Relaxed structures from a DFT study of perovskite SrTiO3 with 1 Zr for Ti in 4 formula units; (001) film clamped to the lattice of SrMoO3

They can include metastable forms, forms that only their symmetry keeps from distorting, and reference structures, such as a clean host or a free molecule. Many lattices were held, and may come from another functional. Learned potentials proposed many of the starting structures, and made any amorphous part.

A crystal, started in the perovskite structure (12 O, 4 Sr, 3 Ti and 1 Zr atoms), relaxed in PBEsol while clamped as a (001) film:
20
Lattice="3.9511 3.9511 0 3.9511 -3.9511 0 -0.0123 -0.0138 -7.9282" pbc="T T T"
O 5.832 -1.822 -7.909
O 1.656 0.069 -6.071
O 3.911 1.638 -6.051
Zr 2.015 -1.949 -5.952
Ti 2.018 2.005 -6.049
O 4.04 -1.652 -5.786
O 6.271 -0.06 -5.766
O 1.84 -1.838 -3.881
Sr 0.104 0.088 -3.935
Sr 4.05 0.07 -3.934
O 2.116 1.811 -3.905
O 3.97 -2.014 -2.08
O 5.913 -0.011 -2.113
Ti 2.088 2.055 -2.07
Ti 2.082 -1.885 -1.987
O 2.047 -0.005 -1.812
O 3.966 2.022 -1.837
Sr 0.043 0.043 -0.105
Sr 4.026 0.039 -0.103
O 6.072 1.811 -0.062

A crystal, started in the perovskite structure (12 O, 4 Sr, 3 Ti and 1 Zr atoms), relaxed in r2SCAN+rVV10 while clamped as a (001) film:
20
Lattice="3.961 3.961 0 3.961 -3.961 0 -0.0115 -0.0139 -7.9394" pbc="T T T"
O 5.864 -1.852 -7.922
O 1.675 0.072 -6.058
Ti 2.023 2.007 -6.051
Zr 2.022 -1.957 -5.958
O 3.924 1.655 -6.045
O 4.055 -1.654 -5.82
O 6.29 -0.058 -5.807
O 1.871 -1.863 -3.887
Sr 0.093 0.072 -3.932
Sr 4.048 0.062 -3.932
O 2.107 1.848 -3.912
O 3.98 -2.019 -2.07
O 5.926 -0.011 -2.093
Ti 2.088 2.058 -2.066
Ti 2.085 -1.894 -1.988
O 3.975 2.032 -1.862
O 2.056 -0.005 -1.844
Sr 0.043 0.04 -0.097
Sr 4.032 0.036 -0.096
O 6.073 1.846 -0.065

A crystal, started in the perovskite structure (12 O, 4 Sr, 3 Ti and 1 Zr atoms), relaxed in LDA while clamped as a (001) film:
20
Lattice="3.9191 3.9191 0 3.9191 -3.9191 0 -0.0222 -0.0244 -7.843" pbc="T T T"
O 5.784 -1.804 -7.834
O 1.619 0.063 -6.02
O 3.872 1.599 -5.986
Ti 1.995 1.978 -5.966
Zr 1.991 -1.943 -5.887
O 4.004 -1.622 -5.733
O 6.235 -0.067 -5.698
Sr 0.098 0.078 -3.879
Sr 4.008 0.064 -3.881
O 2.089 1.783 -3.875
O 1.822 -1.814 -3.841
O 3.944 -1.993 -2.057
O 5.871 -0.006 -2.106
Ti 2.052 -1.88 -1.964
Ti 2.058 2.028 -2.033
O 2.03 -0.001 -1.787
O 3.939 2.005 -1.825
Sr 3.952 -3.884 -0.103
Sr 3.989 0.032 -0.098
O 6.021 1.781 -0.065
